Relaxed crystal structures

EuPd3 (Pm-3m), relaxed in r2SCAN:
{"group": "Pm-3m", "cell": {"a": 4.153}, "sites": [["Eu", "1a", 0, 0, 0], ["Pd", "3c", 0, 0.5, 0.5]]}

Pd3Tl (I4/mmm), relaxed in r2SCAN:
{"group": "I4/mmm", "cell": {"a": 4.136, "c": 15.459}, "sites": [["Tl", "4e", 0, 0, 0.1254], ["Pd", "4c", 0, 0.5, 0], ["Pd", "4d", 0, 0.5, 0.25], ["Pd", "4e", 0, 0, 0.3743]]}

Pd6Tl2B (I4/mmm), no spin, relaxed in r2SCAN:
{"group": "I4/mmm", "cell": {"a": 4.232, "c": 15.909}, "sites": [["Tl", "4e", 0, 0, 0.133], ["Pd", "4c", 0, 0.5, 0], ["Pd", "4d", 0, 0.5, 0.25], ["Pd", "4e", 0, 0, 0.3725], ["B", "2b", 0, 0, 0.5]]}

Pd6Tl2B (P4/mmm), no spin, relaxed in r2SCAN:
{"group": "P4/mmm", "cell": {"a": 4.263, "c": 7.819}, "sites": [["Tl", "2g", 0, 0, 0.2616], ["Pd", "2f", 0, 0.5, 0], ["Pd", "2e", 0, 0.5, 0.5], ["Pd", "2h", 0.5, 0.5, 0.2587], ["B", "1c", 0.5, 0.5, 0]]}

CaPd3 (R-3m), relaxed in r2SCAN:
{"group": "R-3m", "cell": {"a": 5.342, "c": 26.623}, "sites": [["Ca", "3a", 0, 0, 0], ["Ca", "6c", 0, 0, 0.1399], ["Pd", "3b", 0, 0, 0.5], ["Pd", "6c", 0, 0, 0.3328], ["Pd", "18h", 0.5011, 0.4989, 0.0844]]}

Pd3Ag (Pm-3m), relaxed in r2SCAN:
{"group": "Pm-3m", "cell": {"a": 3.953}, "sites": [["Ag", "1a", 0, 0, 0], ["Pd", "3c", 0, 0.5, 0.5]]}

CaPd3 (P63/mmc), no spin, relaxed in r2SCAN:
{"group": "P6_3/mmc", "cell": {"a": 5.834, "c": 9.361}, "sites": [["Ca", "2a", 0, 0, 0], ["Ca", "2c", "1/3", "2/3", 0.25], ["Pd", "6g", 0.5, 0, 0], ["Pd", "6h", 0.8258, 0.6516, 0.25]]}

LaPd3 (Pm-3m), relaxed in BEEF-vdW:
{"group": "Pm-3m", "cell": {"a": 4.273}, "sites": [["La", "1a", 0, 0, 0], ["Pd", "3c", 0, 0.5, 0.5]]}

CaPd3 (I4/mmm), relaxed in r2SCAN:
{"group": "I4/mmm", "cell": {"a": 4.099, "c": 16.313}, "sites": [["Ca", "4e", 0, 0, 0.1231], ["Pd", "4c", 0, 0.5, 0], ["Pd", "4d", 0, 0.5, 0.25], ["Pd", "4e", 0, 0, 0.3741]]}

CaPd3 (P-4m2), relaxed in r2SCAN:
{"group": "P-4m2", "cell": {"a": 5.336, "c": 7.58}, "sites": [["Pd", "1a", 0, 0, 0], ["Ca", "1c", 0.5, 0.5, 0.5], ["Ca", "2g", 0, 0.5, 0.2206], ["Pd", "4j", 0.2483, 0, 0.3739], ["Pd", "4k", 0.2496, 0.5, 0.8738]]}
